Relaxed structures from a DFT study of an O vacancy near the interface of amorphous Al2O3 on amorphous InGaZn4O7

They can include metastable forms and reference structures, such as a clean host or a free molecule. Learned potentials proposed many of the starting structures, and made any amorphous part.

A reaction's end (Al52Ga11H2In11O154Zn44, charge +2), relaxed in r2SCAN:
274
Lattice="11 0 0 0 11 0 0 0 25.5228" pbc="T T T"
Al 3.624 1.348 0.036
O 8.528 7.729 0.126
Zn 3.308 4.351 0.239
O 5.368 4.061 0.317
Zn 0.641 1.377 0.362
Al 10.689 4.548 0.396
Zn 4.997 8.529 0.359
Zn 2.142 7.053 0.501
Zn 10.473 7.895 0.499
Ga 6.576 0.545 0.602
O 7.117 9.821 0.55
In 7.558 5.809 0.709
O 3.169 8.861 0.814
O 5.969 7.21 1.427
O 2.887 5.647 1.529
Zn 8.611 2.305 1.581
O 3.943 1.889 1.69
O 10.414 1.573 1.883
O 7.725 4.002 2.074
O 0.812 7.627 2.104
In 7.713 8.473 2.113
O 6.839 1.413 2.175
O 10.809 4.474 2.17
In 5.649 3.243 2.371
Zn 4.424 6.537 2.434
O 8.626 6.592 2.515
Zn 1.267 5.731 2.688
Zn 2.338 8.951 2.696
O 9.511 9.38 2.93
O 1.668 10.745 2.881
Zn 10.739 10.886 2.858
Ga 3.033 0.988 3.065
Zn 0.312 2.784 3.245
O 4.81 4.914 3.388
Zn 10.465 7.754 3.615
O 3.754 7.939 3.642
O 6.91 9.613 3.626
In 8.91 4.855 3.676
O 4.371 0.013 3.837
O 2.157 2.476 3.801
Zn 6.266 0.653 3.913
O 5.473 2.541 4.418
O 1.912 5.495 4.508
Zn 5.244 8.97 4.468
Ga 8.601 10.037 4.585
O 10.159 3.377 4.736
O 10.251 0.176 4.801
In 3.368 3.871 4.767
Zn 5.69 5.782 4.898
O 0.899 8.408 4.884
O 9.948 6.3 5.014
Zn 2.577 7.335 5.121
O 7.534 5.058 5.301
O 7.646 0.45 5.363
Zn 0.889 10.316 5.441
O 6.321 7.428 5.579
Zn 4.266 0.541 5.725
O 8.926 8.626 5.711
In 0.34 4.827 5.797
Zn 9.414 1.59 5.932
Ga 8.088 6.897 5.931
O 2.421 0.254 6.194
In 6.438 3.262 6.22
O 4.636 4.676 6.152
O 5.05 9.789 6.218
O 1.849 3.595 6.656
In 10.698 7.928 6.667
O 3.265 7.755 6.858
Zn 6.631 10.829 6.936
O 5.387 1.481 7.039
Zn 1.548 1.669 7.07
O 8.196 2.484 7.151
Zn 5.369 8.199 7.287
O 0.735 9.537 7.428
Zn 2.843 9.619 7.428
O 0.583 6.162 7.452
O 10.717 1.5 7.58
O 8.789 6.965 7.72
Zn 4.696 5.133 8.036
O 6.256 4.046 8.246
Zn 2.362 6.803 8.238
O 6.759 9.608 8.42
Zn 9.729 2.884 8.544
Ga 1.997 3.857 8.529
O 5.622 6.774 8.543
Zn 4.261 1.203 8.593
Zn 0.057 10.875 8.655
Zn 7.024 2.361 8.81
O 2.586 2.139 8.888
Zn 7.306 5.632 8.891
O 3.864 10.32 8.931
Zn 10.261 5.731 8.98
O 3.119 5.147 9.153
In 8.352 8.537 9.212
O 8.807 4.486 9.327
O 0.41 4.007 9.408
O 9.543 10.164 9.695
O 2.35 7.768 9.841
O 5.721 1.391 9.936
O 8.597 2.055 10.07
Zn 5.706 10.239 10.078
O 10.437 7.179 10.245
O 1.183 10.986 10.254
O 7.541 7.068 10.434
Zn 5.532 7.29 10.402
In 2.861 9.624 10.701
Ga 8.585 0.389 10.828
In 2.166 1.709 10.978
Ga 8.449 3.688 11.103
Ga 1.083 7.287 11.051
Zn 3.479 5.114 11.234
O 4.78 8.852 11.247
O 6.625 3.914 11.326
O 7.225 10.315 11.306
Ga 5.434 2.484 11.379
Zn 0.438 4.404 11.371
Zn 10.809 10.005 11.421
O 3.731 3.194 11.522
Zn 8.999 6.948 11.741
O 3.504 0.33 11.813
O 9.635 4.949 11.818
O 4.953 6.142 11.937
O 1.714 5.787 12.031
O 1.211 8.827 12.05
O 9.786 0.429 12.206
O 0.749 2.672 12.157
O 9.425 8.645 12.646
Zn 6.488 5.31 12.749
O 8.473 2.652 12.861
Zn 4.751 7.841 12.971
Zn 7.766 9.569 12.999
O 5.663 1.623 13.109
Ga 10.205 1.999 13.132
Al 4.146 0.539 13.411
O 8.023 6.224 13.588
Zn 0.031 8.585 13.691
Zn 9.689 5.279 13.771
O 3.024 7.533 13.854
Zn 4.332 3.272 14.014
Al 2.018 6.077 13.987
Ga 7.131 2.428 14.086
Zn 1.607 2.685 14.121
O 6.356 8.299 14.092
O 2.747 4.438 14.201
O 0.235 6.662 14.211
O 3.231 1.669 14.305
O 6.205 4.074 14.31
O 4.246 9.979 14.309
O 0.24 1.251 14.407
O 10.53 3.717 14.365
O 7.23 10.616 14.577
O 1.259 9.614 14.846
Al 7.598 7.3 14.944
Al 2.881 8.917 14.917
Al 5.805 9.741 15.214
Al 0.397 0.002 15.544
O 7.816 1.881 15.736
O 9.062 7.825 15.817
Al 8.157 0.174 15.929
O 9.743 10.419 15.941
Al 5.913 4.757 16.03
O 4.393 5.715 15.977
O 1.853 6.02 15.969
Al 0.205 6.693 16.033
O 4.614 3.257 16.139
Al 10.76 3.761 16.08
Al 2.989 4.452 16.1
O 1.504 3.275 16.235
O 6.915 6.335 16.243
O 5.341 0.158 16.517
O 10.104 5.406 16.557
O 3.22 8.411 16.568
O 6.348 8.871 16.673
Al 9.756 8.955 16.936
O 7.385 4.119 16.984
O 0.912 0.534 17.064
Al 4.844 1.78 17.069
O 0.345 8.165 17.066
O 9.87 2.836 17.219
Al 3.541 6.512 17.365
Al 1.619 2.011 17.489
Al 7.972 2.507 17.498
Al 8.511 5.389 17.463
O 7.753 10.99 17.679
Al 6.45 7.453 17.783
Al 1.943 8.637 17.785
O 3.285 1.543 17.908
O 3.105 4.742 17.886
Al 6.083 10.224 17.914
O 6.172 2.291 18.212
O 5.051 6.561 18.423
O 7.797 6.592 18.576
O 2.457 7.203 18.614
O 9.486 9.388 18.652
O 2.19 10.01 18.823
O 1.111 2.942 18.911
O 8.8 1.878 19.075
Al 10.201 3.059 19.062
O 9.184 4.559 19.051
O 6.036 8.828 19.071
Al 8.957 0.116 19.162
Al 3.283 0.333 19.196
O 5.036 0.087 19.256
Al 2.539 4.176 19.407
Al 5.755 3.093 19.707
Al 10.029 8.435 20.017
O 3.96 3.117 20.068
O 6.481 4.683 20.076
O 1.194 5.277 20.062
Al 8.198 5.578 20.105
Al 5.225 5.943 20.062
O 10.681 0.201 20.24
O 0.745 8.364 20.178
Al 2.077 6.955 20.319
Al 1.194 10.107 20.405
O 9.337 6.939 20.481
O 7.715 10.803 20.46
O 3.608 5.598 20.626
Al 5.078 8.663 20.55
Al 6.051 0.355 20.704
O 2.453 0.403 20.777
O 10.538 2.995 20.932
O 3.361 8.351 20.986
O 5.892 2.043 21.149
O 5.895 7.171 21.186
Al 0.66 4.269 21.355
Al 10.764 1.381 21.634
O 9.532 9.131 21.635
O 5.362 10.021 21.649
Al 4.193 2.632 21.819
O 2.268 3.699 22.027
Al 8.334 10.367 22.04
O 8.399 5.475 22.089
O 1.89 6.653 22.139
Al 9.025 7.319 22.164
O 0.979 10.033 22.364
O 9.289 0.976 22.507
Al 3.286 5.341 22.467
Al 2.37 0.304 22.578
O 3.97 1.146 22.778
O 4.697 4.098 22.779
Al 3.024 8.064 22.756
O 1.076 1.61 22.911
O 10.993 4.793 22.933
O 7.648 8.017 22.97
Al 5.998 7.235 23.058
O 6.983 0.054 23.183
H 6.851 3.118 23.18
O 4.254 6.792 23.169
O 10.432 7.419 23.27
Al 9.313 4.858 23.378
Al 10.687 9.253 23.374
Al 5.12 10.561 23.393
O 3.298 9.827 23.493
Al 0.93 6.36 23.683
Al 1.665 3.247 23.76
H 7.086 3.035 23.903
Al 8.451 0.685 23.997
O 9.046 9.976 23.976
O 2.311 5.076 24.081
O 5.75 8.807 24.139
Al 5.621 4.469 24.187
O 6.578 5.89 24.2
O 1.984 7.838 24.246
Al 7.654 8.899 24.566
O 3.063 2.756 24.752
Al 2.133 9.571 25.013
O 5.058 0.423 25.089
O 0.453 3.161 25.144
O 9.067 4.624 25.076
O 0.316 9.476 25.085
O 2.174 0.337 25.439
O 8.015 1.575 25.367
O 0.303 6.118 25.413

A reaction's end (Al52Ga11H2In11O154Zn44, charge +2), relaxed in r2SCAN:
274
Lattice="11 0 0 0 11 0 0 0 25.5228" pbc="T T T"
Al 3.597 1.383 0.056
O 8.551 7.684 0.106
Zn 3.495 4.408 0.168
Zn 0.541 1.353 0.291
O 5.529 4.071 0.294
Zn 5.064 8.671 0.415
Ga 6.622 0.516 0.517
Zn 2.303 7.136 0.548
Al 10.685 4.471 0.563
Zn 10.483 7.931 0.575
O 7.056 9.757 0.584
In 7.456 5.704 0.79
O 3.197 8.942 0.843
O 5.96 7.198 1.405
Zn 8.571 2.281 1.502
O 2.933 5.646 1.495
O 3.92 1.919 1.71
O 10.385 1.577 1.876
O 6.828 1.344 2.138
O 0.853 7.573 2.058
In 7.733 8.413 2.111
O 7.722 3.924 2.194
O 10.879 4.473 2.302
In 5.662 3.172 2.38
Zn 4.463 6.513 2.449
O 8.583 6.533 2.542
Zn 1.366 5.711 2.711
Zn 2.371 8.959 2.742
Zn 10.721 10.875 2.81
O 9.551 9.322 2.889
O 1.655 10.728 2.937
Ga 3.034 0.973 3.069
Zn 0.31 2.715 3.291
O 4.847 4.879 3.38
Zn 10.503 7.717 3.615
O 3.78 7.913 3.643
O 6.944 9.565 3.625
In 8.932 4.811 3.72
O 2.158 2.438 3.845
O 4.378 10.972 3.805
Zn 6.285 0.586 3.868
O 5.441 2.491 4.44
O 1.977 5.47 4.529
Zn 5.274 8.939 4.476
Ga 8.626 10.011 4.567
O 10.258 0.146 4.771
O 10.176 3.328 4.792
In 3.412 3.824 4.772
Zn 5.722 5.755 4.895
O 0.949 8.385 4.851
O 10.004 6.267 5.002
Zn 2.621 7.302 5.136
O 7.657 0.423 5.339
O 7.563 5.046 5.344
Zn 0.931 10.311 5.379
O 6.333 7.409 5.584
Zn 4.3 0.544 5.691
O 8.965 8.586 5.67
In 0.384 4.8 5.797
Zn 9.43 1.571 5.917
Ga 8.101 6.883 5.939
O 2.451 0.248 6.173
In 6.448 3.235 6.228
O 4.666 4.66 6.152
O 5.06 9.78 6.209
In 10.734 7.911 6.644
O 1.887 3.577 6.664
O 3.294 7.742 6.866
Zn 6.649 10.818 6.923
O 5.404 1.459 7.044
Zn 1.567 1.653 7.056
O 8.198 2.438 7.154
Zn 5.389 8.193 7.293
O 0.61 6.15 7.447
O 0.758 9.532 7.389
Zn 2.871 9.618 7.395
O 10.735 1.491 7.565
O 8.823 6.965 7.713
Zn 4.712 5.118 8.033
Zn 2.383 6.788 8.238
O 6.266 4.022 8.254
O 6.777 9.588 8.406
Zn 9.737 2.869 8.528
Ga 2.015 3.841 8.533
O 5.639 6.757 8.542
Zn 4.269 1.184 8.587
Zn 0.074 10.856 8.626
Zn 7.03 2.333 8.808
O 2.603 2.126 8.895
Zn 7.312 5.609 8.899
O 3.881 10.299 8.918
Zn 10.275 5.723 8.97
O 3.139 5.132 9.156
In 8.371 8.52 9.207
O 8.824 4.474 9.313
O 0.424 3.999 9.403
O 9.559 10.154 9.676
O 2.353 7.754 9.838
O 5.727 1.373 9.937
O 8.611 2.045 10.063
Zn 5.717 10.222 10.064
O 10.435 7.173 10.242
O 1.195 10.975 10.23
O 7.55 7.053 10.426
Zn 5.544 7.279 10.399
In 2.87 9.611 10.682
Ga 8.596 0.376 10.806
In 2.172 1.697 10.974
Ga 1.082 7.28 11.045
Ga 8.458 3.675 11.095
Zn 3.488 5.11 11.227
O 4.787 8.843 11.237
O 6.633 3.905 11.307
O 7.239 10.301 11.288
Ga 5.448 2.47 11.376
Zn 0.447 4.389 11.366
Zn 10.828 10.012 11.399
O 3.747 3.189 11.546
Zn 8.999 6.947 11.739
O 3.503 0.314 11.801
O 9.642 4.935 11.807
O 4.959 6.138 11.939
O 1.719 5.782 12.022
O 1.212 8.825 12.037
O 0.747 2.65 12.144
O 9.785 0.413 12.195
Zn 6.495 5.292 12.734
O 9.411 8.637 12.662
O 8.459 2.634 12.862
Zn 4.753 7.845 12.965
Zn 7.778 9.612 13.003
O 5.666 1.594 13.099
Ga 10.194 1.985 13.124
Al 4.138 0.538 13.399
O 8.028 6.219 13.565
Zn 0.032 8.6 13.674
Zn 9.71 5.282 13.755
O 3.028 7.545 13.852
Zn 4.301 3.28 13.959
Al 2.023 6.087 13.972
Ga 7.119 2.399 14.093
Zn 1.588 2.673 14.114
O 6.356 8.333 14.074
O 2.731 4.445 14.195
O 0.243 6.673 14.186
O 3.217 1.676 14.273
O 10.54 3.697 14.326
O 6.175 4.052 14.282
O 4.237 9.994 14.318
O 0.214 1.233 14.411
O 7.237 10.641 14.594
O 1.244 9.609 14.848
Al 7.6 7.327 14.89
Al 2.873 8.925 14.921
Al 5.798 9.776 15.212
Al 0.373 10.99 15.555
O 7.798 1.885 15.757
O 9.039 7.815 15.832
Al 8.142 0.182 15.979
Al 10.755 3.735 16.044
Al 5.872 4.744 15.99
O 4.375 5.725 15.967
O 1.851 6.035 15.964
Al 0.208 6.705 16.005
O 9.723 10.411 15.983
O 4.581 3.262 16.132
Al 2.976 4.45 16.092
O 1.501 3.266 16.22
O 6.908 6.331 16.168
O 10.086 5.398 16.436
O 5.331 0.186 16.539
O 3.196 8.424 16.577
O 6.327 8.905 16.662
O 7.357 4.138 16.93
Al 9.723 8.944 16.975
O 0.927 0.528 17.056
Al 4.83 1.805 17.094
O 0.32 8.157 17.071
O 9.871 2.819 17.19
Al 8.452 5.483 17.223
Al 3.507 6.516 17.356
Al 1.621 2.008 17.489
Al 7.975 2.552 17.504
Al 6.397 7.498 17.74
O 7.733 10.992 17.73
Al 1.915 8.652 17.796
O 3.279 1.538 17.944
O 3.073 4.758 17.88
Al 6.058 10.259 17.948
O 6.163 2.341 18.215
O 5.055 6.542 18.396
O 7.849 6.704 18.411
O 2.445 7.219 18.619
O 9.453 9.374 18.696
O 1.098 2.968 18.884
O 9.173 4.598 18.895
O 2.134 10.015 18.854
Al 10.2 3.1 19.036
O 8.794 1.91 19.081
O 5.987 8.827 19.053
Al 8.92 0.133 19.245
Al 3.263 0.32 19.24
O 5.033 0.102 19.326
Al 2.496 4.193 19.402
Al 5.743 3.123 19.717
Al 8.14 5.633 19.804
O 6.513 4.753 20.05
O 3.947 3.179 20.065
O 1.182 5.308 20.089
Al 5.199 5.986 20.065
Al 9.935 8.371 20.052
O 0.662 8.344 20.189
O 10.61 0.247 20.327
Al 2.059 6.987 20.327
Al 1.107 10.115 20.438
Al 5.036 8.701 20.546
O 3.598 5.646 20.645
O 9.173 6.854 20.574
O 7.727 10.824 20.573
O 2.38 0.411 20.792
Al 6.062 0.371 20.828
O 10.53 3.092 20.902
O 3.308 8.404 20.959
O 5.87 2.093 21.151
O 5.857 7.207 21.183
Al 0.638 4.341 21.421
O 9.468 9.106 21.637
Al 10.669 1.504 21.67
O 5.295 10.013 21.679
Al 4.147 2.683 21.824
O 2.277 3.739 22.061
O 1.888 6.726 22.15
Al 8.941 7.395 22.227
Al 8.388 10.502 22.232
O 0.929 10.013 22.404
O 9.15 1.205 22.529
Al 3.347 5.385 22.488
Al 2.297 0.351 22.584
O 8.538 5.635 22.717
Al 2.975 8.155 22.739
O 3.916 1.177 22.757
O 4.71 4.125 22.775
O 1.011 1.657 22.93
O 0.101 4.861 23.024
O 7.549 8.035 23.007
O 6.825 0.305 23.063
Al 5.902 7.327 23.083
H 7.657 5.654 23.22
O 4.195 6.903 23.159
O 10.39 7.382 23.34
Al 10.624 9.281 23.442
Al 5.044 10.612 23.396
H 7.069 3.2 23.459
O 3.228 9.878 23.507
Al 7.82 1.686 23.573
Al 1.098 6.372 23.715
Al 1.652 3.32 23.798
O 8.991 9.945 23.888
Al 9.766 5.594 23.982
Al 5.855 4.249 24.085
O 2.407 5.14 24.123
O 6.5 5.872 24.102
O 5.705 8.912 24.142
O 1.979 7.862 24.314
Al 7.687 8.926 24.582
O 3.088 2.795 24.745
Al 2.115 9.621 25.046
O 5.022 0.443 25.103
O 0.294 9.496 25.135
O 0.497 3.189 25.223
O 7.95 1.587 25.293
O 9.055 4.643 25.323
O 0.133 6.036 25.303
O 2.142 0.377 25.464

A reaction's end (Al52Ga11H2In11O154Zn44, charge +2), relaxed in r2SCAN:
274
Lattice="11 0 0 0 11 0 0 0 25.5228" pbc="T T T"
Al 3.601 1.354 0.038
O 8.504 7.747 0.098
Zn 3.37 4.373 0.21
O 5.437 4.125 0.28
Zn 0.634 1.4 0.376
Al 10.677 4.563 0.413
Zn 4.973 8.534 0.375
Zn 2.141 7.063 0.504
Zn 10.45 7.88 0.527
Ga 6.57 0.571 0.585
O 7.106 9.846 0.571
In 7.541 5.825 0.717
O 3.139 8.86 0.805
O 5.964 7.227 1.439
O 2.902 5.651 1.516
Zn 8.607 2.31 1.574
O 3.941 1.914 1.685
O 10.406 1.586 1.895
O 7.735 4.013 2.079
O 0.804 7.627 2.108
In 7.707 8.492 2.115
O 6.833 1.432 2.165
O 10.805 4.493 2.188
In 5.658 3.26 2.363
Zn 4.417 6.548 2.441
O 8.634 6.617 2.506
Zn 1.285 5.732 2.686
Zn 2.323 8.961 2.701
O 9.51 9.393 2.928
O 1.669 10.761 2.867
Zn 10.739 10.898 2.866
Ga 3.035 1.004 3.061
Zn 0.311 2.793 3.253
O 4.816 4.923 3.383
Zn 10.461 7.764 3.62
O 3.748 7.955 3.639
O 6.907 9.626 3.633
In 8.921 4.871 3.671
O 4.372 0.027 3.831
O 2.156 2.486 3.803
Zn 6.268 0.664 3.905
O 5.475 2.553 4.414
O 1.922 5.501 4.508
Zn 5.24 8.981 4.469
Ga 8.6 10.047 4.588
O 10.16 3.383 4.745
O 10.251 0.183 4.806
In 3.377 3.875 4.766
Zn 5.696 5.791 4.896
O 0.902 8.419 4.882
O 9.957 6.306 5.013
Zn 2.577 7.343 5.122
O 7.54 5.07 5.295
O 7.645 0.462 5.361
Zn 0.887 10.323 5.452
O 6.321 7.438 5.578
Zn 4.266 0.553 5.719
O 8.931 8.63 5.703
In 0.347 4.832 5.797
Zn 9.417 1.602 5.931
Ga 8.088 6.905 5.931
O 4.642 4.685 6.149
O 2.422 0.261 6.193
In 6.442 3.269 6.218
O 5.042 9.797 6.218
O 1.856 3.6 6.657
In 10.699 7.931 6.668
O 3.268 7.757 6.857
Zn 6.628 10.837 6.932
O 5.386 1.489 7.036
Zn 1.55 1.675 7.071
O 8.197 2.491 7.151
Zn 5.373 8.207 7.288
O 0.739 9.54 7.428
Zn 2.853 9.624 7.421
O 0.585 6.166 7.451
O 10.719 1.503 7.581
O 8.793 6.973 7.719
Zn 4.697 5.139 8.033
O 6.257 4.05 8.244
Zn 2.365 6.805 8.236
O 6.757 9.61 8.412
Zn 9.731 2.887 8.544
Ga 2 3.859 8.531
O 5.625 6.778 8.541
Zn 4.261 1.206 8.592
Zn 0.06 10.877 8.655
Zn 7.024 2.365 8.809
O 2.586 2.14 8.89
Zn 7.307 5.633 8.894
O 3.866 10.322 8.931
Zn 10.262 5.732 8.979
O 3.123 5.148 9.153
In 8.347 8.541 9.215
O 8.808 4.487 9.328
O 0.412 4.009 9.408
O 9.545 10.163 9.69
O 2.352 7.766 9.841
O 5.723 1.39 9.934
O 8.597 2.054 10.068
Zn 5.703 10.238 10.074
O 10.439 7.173 10.249
O 1.183 10.984 10.255
O 7.542 7.066 10.433
Zn 5.532 7.288 10.402
In 2.86 9.621 10.699
Ga 8.585 0.387 10.823
In 2.165 1.707 10.98
Ga 8.448 3.684 11.104
Ga 1.085 7.282 11.051
Zn 3.481 5.111 11.234
O 4.779 8.85 11.246
O 6.624 3.911 11.322
O 7.23 10.303 11.294
Ga 5.434 2.48 11.38
Zn 0.438 4.4 11.371
Zn 10.808 10 11.421
O 3.732 3.191 11.525
Zn 8.999 6.942 11.742
O 3.504 0.326 11.81
O 9.635 4.941 11.821
O 4.955 6.138 11.936
O 1.715 5.782 12.031
O 1.211 8.823 12.049
O 9.783 0.424 12.203
O 0.745 2.668 12.159
O 9.424 8.64 12.645
Zn 6.487 5.302 12.75
O 8.466 2.643 12.86
Zn 4.751 7.837 12.97
Zn 7.766 9.569 12.997
O 5.662 1.614 13.107
Ga 10.199 1.993 13.133
Al 4.145 0.532 13.409
O 8.023 6.218 13.584
Zn 0.03 8.569 13.688
Zn 9.685 5.268 13.774
O 3.025 7.524 13.853
Zn 4.328 3.265 14.01
Al 2.018 6.068 13.99
Ga 7.128 2.416 14.09
Zn 1.603 2.672 14.12
O 6.361 8.299 14.084
O 2.738 4.425 14.199
O 0.233 6.647 14.214
O 3.228 1.66 14.302
O 6.202 4.064 14.307
O 4.246 9.972 14.308
O 0.236 1.239 14.404
O 10.513 3.7 14.375
O 7.229 10.618 14.575
O 1.255 9.6 14.84
Al 7.598 7.294 14.94
Al 2.88 8.909 14.914
Al 5.807 9.736 15.21
Al 0.392 10.986 15.536
O 7.809 1.873 15.744
O 9.067 7.806 15.82
Al 8.151 0.167 15.938
O 9.736 10.409 15.938
Al 5.91 4.749 16.027
O 4.382 5.696 15.967
O 1.854 6.012 15.971
Al 0.203 6.683 16.038
O 4.614 3.243 16.135
Al 10.753 3.741 16.089
Al 2.984 4.434 16.096
O 1.499 3.255 16.231
O 6.89 6.332 16.222
O 5.34 0.15 16.521
O 10.111 5.39 16.57
O 3.22 8.404 16.565
O 6.367 8.869 16.664
Al 9.755 8.947 16.933
O 7.387 4.111 16.983
O 0.923 0.507 17.052
Al 4.848 1.774 17.073
O 0.345 8.16 17.069
O 9.861 2.821 17.234
Al 3.528 6.495 17.352
Al 1.623 1.985 17.481
Al 7.963 2.493 17.511
Al 8.524 5.362 17.481
O 7.749 10.993 17.694
Al 6.439 7.435 17.762
Al 1.948 8.635 17.787
O 3.29 1.536 17.916
O 3.097 4.725 17.88
Al 6.085 10.215 17.914
O 6.168 2.291 18.221
O 5.041 6.543 18.407
O 7.768 6.559 18.562
O 2.451 7.188 18.604
O 9.492 9.396 18.646
O 2.211 10.007 18.826
O 1.113 2.92 18.897
O 8.791 1.864 19.1
Al 10.2 3.042 19.075
O 9.188 4.55 19.07
O 6.014 8.812 19.052
Al 8.95 0.103 19.195
Al 3.297 0.333 19.209
O 5.049 0.08 19.271
Al 2.522 4.142 19.39
Al 5.751 3.088 19.723
Al 10.068 8.457 19.999
O 3.955 3.119 20.076
O 6.478 4.679 20.093
O 1.203 5.247 20.074
Al 8.194 5.576 20.112
Al 5.227 5.945 20.051
O 10.697 0.172 20.242
O 0.77 8.355 20.167
Al 2.09 6.931 20.31
O 9.301 6.992 20.409
Al 1.22 10.096 20.41
Al 5.06 8.676 20.533
O 7.717 10.727 20.499
O 3.613 5.616 20.633
Al 6.066 0.347 20.724
O 2.462 0.395 20.79
O 10.559 2.973 20.921
O 3.346 8.367 20.97
O 5.886 2.034 21.159
O 5.887 7.186 21.169
Al 0.669 4.241 21.375
Al 10.736 1.363 21.637
O 9.613 9.107 21.676
O 5.35 10.016 21.661
Al 4.176 2.647 21.838
O 2.296 3.683 22.046
O 8.413 5.574 22.097
O 1.876 6.664 22.129
Al 8.937 7.376 22.07
Al 8.256 10.216 22.106
O 0.995 9.993 22.384
O 9.264 0.925 22.471
Al 3.312 5.353 22.465
Al 2.357 0.312 22.59
Al 2.995 8.092 22.735
O 3.96 1.153 22.794
O 4.726 4.12 22.779
O 7.6 8.224 22.845
O 1.055 1.602 22.918
O 0.051 4.767 22.965
Al 5.968 7.307 23.032
H 6.961 3.245 23.15
O 6.95 0.052 23.216
O 4.238 6.837 23.151
O 10.261 7.216 23.308
Al 10.656 9.242 23.368
Al 5.094 10.584 23.402
Al 9.453 5.326 23.462
O 3.292 9.833 23.504
Al 0.993 6.324 23.691
Al 1.642 3.262 23.772
H 7.209 3.173 23.869
Al 8.436 0.718 23.959
O 9.03 9.985 23.986
Al 5.709 4.521 24.139
O 2.358 5.093 24.081
O 6.597 5.992 24.153
O 1.95 7.843 24.224
O 5.74 8.817 24.169
Al 7.62 8.944 24.584
O 3.05 2.766 24.759
Al 2.104 9.572 25.003
O 5.034 0.425 25.105
O 9.083 4.761 25.085
O 0.284 9.435 25.07
O 0.454 3.179 25.176
O 2.147 0.337 25.438
O 8.014 1.59 25.351
O 0.337 6.119 25.416
